Relaxed surfaces of ZnHg2Te3 (Imm2)

Miller indices refer to the conventional cell with roughly a = 4.5 Å, b = 13.5 Å, c = 6.4 Å. A slab's termination, or an adsorbate's site, needn't be the most stable one. Unless it was free, the lattice is the bulk crystal's, which may come from another functional.

A (010) slab (4 Hg, 6 Te and 2 Zn atoms), relaxed in r2SCAN+rVV10:
12
Lattice="4.4935 0 0 0 6.3961 0 0 0 25.4198" pbc="T T F"
Te 2.247 4.658 6.958
Hg 0 6.043 7.787
Zn 2.247 3.294 9.178
Te 0 1.864 9.43
Te 2.247 4.802 11.39
Hg 0 0.094 11.691
Hg 2.247 3.292 13.729
Te 0 1.604 14.03
Te 2.247 5.062 15.99
Zn 0 0.096 16.241
Hg 2.247 2.845 17.632
Te 0 1.46 18.462

A (100) slab (10 Hg, 15 Te and 5 Zn atoms), relaxed in r2SCAN+rVV10:
30
Lattice="6.3961 0 0 0 13.496 0 0 0 23.2469" pbc="T T F"
Te 1.534 2.107 6.846
Te 1.534 11.389 6.846
Te 1.793 6.748 7.056
Zn 0.335 0 7.727
Hg 0.363 4.47 7.695
Hg 0.363 9.026 7.695
Hg 3.012 2.206 9.223
Hg 3.012 11.29 9.223
Te 4.814 0 9.444
Te 4.572 4.576 9.389
Zn 3.053 6.748 9.351
Te 4.572 8.92 9.389
Zn 6.295 0 11.623
Te 1.46 2.13 11.623
Hg 6.305 4.489 11.623
Te 1.644 6.748 11.623
Hg 6.305 9.007 11.623
Te 1.46 11.366 11.623
Te 4.814 0 13.803
Te 4.572 4.576 13.858
Zn 3.053 6.748 13.896
Te 4.572 8.92 13.858
Hg 3.012 2.206 14.024
Hg 3.012 11.29 14.024
Zn 0.335 0 15.52
Hg 0.363 4.47 15.552
Hg 0.363 9.026 15.552
Te 1.793 6.748 16.191
Te 1.534 2.107 16.401
Te 1.534 11.389 16.401

A (132) slab (10 Hg, 15 Te and 5 Zn atoms), relaxed in r2SCAN+rVV10 with the first 6 atoms held:
30
Lattice="7.7982 0 0 0.0338 11.0306 0 0 0 23.5101" pbc="T T F"
Te 2.572 6.49 11.639
Hg 2.571 3.674 11.737
Te 5.355 10.166 11.739
Zn 0.003 0.005 11.75
Hg 5.257 7.351 11.781
Te 7.74 2.663 11.871
Te 5.136 10.19 6.88
Te 0.082 2.886 6.979
Te 2.394 6.488 7.202
Hg 7.489 0.253 7.76
Hg 4.857 7.598 7.809
Zn 2.246 3.989 7.866
Hg 4.007 10.955 9.327
Te 3.912 2.778 9.405
Hg 6.651 3.597 9.394
Zn 1.349 7.377 9.439
Te 6.682 6.437 9.533
Te 1.326 10.034 9.648
Te 1.312 10.149 13.877
Te 4.048 2.753 13.978
Zn 6.541 3.626 14.09
Te 6.528 6.292 14.072
Hg 1.412 7.326 14.105
Hg 4.025 10.941 14.155
Hg 7.348 0.264 15.721
Hg 2.251 3.974 15.692
Zn 4.91 7.505 15.663
Te 7.589 2.93 16.396
Te 2.648 6.595 16.507
Te 5.111 9.936 16.53

A (130) slab (20 Hg, 30 Te and 10 Zn atoms), relaxed in r2SCAN+rVV10:
60
Lattice="6.3961 0 0 0 19.0752 0 0 0 30.2174" pbc="T T F"
Hg 6.352 15.987 8.435
Te 1.693 4.918 8.536
Hg 6.371 9.52 8.508
Te 4.53 14.086 8.518
Zn 0.046 3.102 8.683
Te 4.422 7.768 8.69
Te 1.762 17.886 8.703
Te 4.756 1.316 8.766
Te 1.944 11.242 8.75
Hg 3.186 3.189 10.285
Hg 6.36 6.375 10.323
Zn 3.184 9.471 10.347
Hg 6.371 12.727 10.264
Hg 3.208 15.962 10.269
Zn 0.036 19.062 10.388
Te 4.737 11.012 11.838
Te 1.491 1.584 11.897
Te 1.714 7.932 11.947
Te 1.511 14.421 11.947
Te 4.986 17.444 11.932
Te 4.719 4.817 12.02
Hg 3.245 0 13.425
Hg 3.194 12.731 13.446
Zn 3.175 6.354 13.499
Hg 0.019 9.523 13.546
Zn 0.004 15.881 13.54
Hg 6.394 3.228 13.651
Te 4.718 7.845 15.039
Te 1.515 17.458 15
Te 4.958 14.267 15.067
Te 4.713 1.628 15.218
Te 1.76 4.819 15.151
Te 1.52 11.241 15.178
Hg 3.196 15.859 16.566
Zn 3.202 3.205 16.678
Hg 3.217 9.563 16.671
Zn 6.374 12.732 16.719
Hg 0.047 0.011 16.792
Hg 6.392 6.355 16.771
Te 1.521 14.269 18.198
Te 1.788 1.643 18.285
Te 4.709 4.665 18.27
Te 4.912 11.154 18.271
Te 4.689 17.503 18.32
Te 1.539 8.074 18.379
Zn 3.234 0.025 19.829
Hg 0.009 3.124 19.948
Zn 6.382 9.616 19.87
Hg 3.162 12.711 19.894
Hg 6.384 15.897 19.932
Hg 3.173 6.36 19.953
Te 4.96 1.2 21.514
Te 5.142 7.844 21.467
Te 1.224 11.319 21.528
Zn 3.244 15.984 21.535
Te 1.558 17.771 21.452
Te 1.332 5.001 21.699
Hg 3.172 9.566 21.71
Te 4.891 14.169 21.681
Hg 3.154 3.1 21.782
